Relaxed surfaces of Gd2RuPd (P4/mmm)

Miller indices refer to the conventional cell with roughly a = 3.5 Å, c = 6.9 Å. A slab's termination, or an adsorbate's site, needn't be the most stable one. Unless it was free, the lattice is the bulk crystal's, which may come from another functional.

A (001) slab (8 Gd, 4 Pd and 4 Ru atoms, net moment 56.5 μB), relaxed in RPBE with the first 10 atoms held:
16
Lattice="4.9445 0 0 0 4.9445 0 0 0 29.7602" pbc="T T F"
Gd 2.472 0 11.117
Gd 0 2.472 11.117
Pd 0 0 12.998
Pd 2.472 2.472 12.998
Gd 2.472 0 14.88
Gd 0 2.472 14.88
Ru 0 0 16.583
Ru 2.472 2.472 16.583
Gd 2.472 0 18.287
Gd 0 2.472 18.287
Gd 2.472 0 7.931
Ru 0 0 9.53
Ru 2.472 2.472 9.529
Pd 4.905 4.781 20.15
Pd 2.551 2.557 20.154
Gd 0.127 2.222 21.719

A (001) slab with N added as an adsorbate (8 Gd, 1 N, 4 Pd and 4 Ru atoms, net moment 55.8 μB), relaxed in RPBE with the first 13 atoms held:
17
Lattice="4.9445 0 0 0 4.9445 0 0 0 29.7602" pbc="T T F"
Gd 0.127 2.222 6.792
Pd 2.551 2.557 8.356
Pd 4.905 4.781 8.361
Gd 2.472 0 10.224
Gd 0 2.472 10.224
Ru 0 0 11.927
Ru 2.472 2.472 11.927
Gd 2.472 0 13.63
Gd 0 2.472 13.63
Pd 0 0 15.512
Pd 2.472 2.472 15.512
Gd 2.472 0 17.394
Gd 0 2.472 17.394
N 1.217 3.689 19.042
Ru 4.728 0.124 19.159
Ru 2.597 2.256 19.159
Gd 2.313 4.785 20.726

A (001) slab with N added as an adsorbate (8 Gd, 1 N, 4 Pd and 4 Ru atoms, net moment 13.9 μB), relaxed in RPBE with the first 13 atoms held:
17
Lattice="4.9445 0 0 0 4.9445 0 0 0 29.7602" pbc="T T F"
Gd 2.472 0 6.681
Ru 0 0 8.28
Ru 2.472 2.472 8.279
Gd 2.472 0 9.867
Gd 0 2.472 9.867
Pd 0 0 11.748
Pd 2.472 2.472 11.748
Gd 2.472 0 13.63
Gd 0 2.472 13.63
Ru 0 0 15.333
Ru 2.472 2.472 15.333
Gd 2.472 0 17.037
Gd 0 2.472 17.037
N 1.18 1.292 18.694
Pd 2.848 2.616 19.031
Pd 4.801 4.569 19.031
Gd 0.353 2.119 20.46
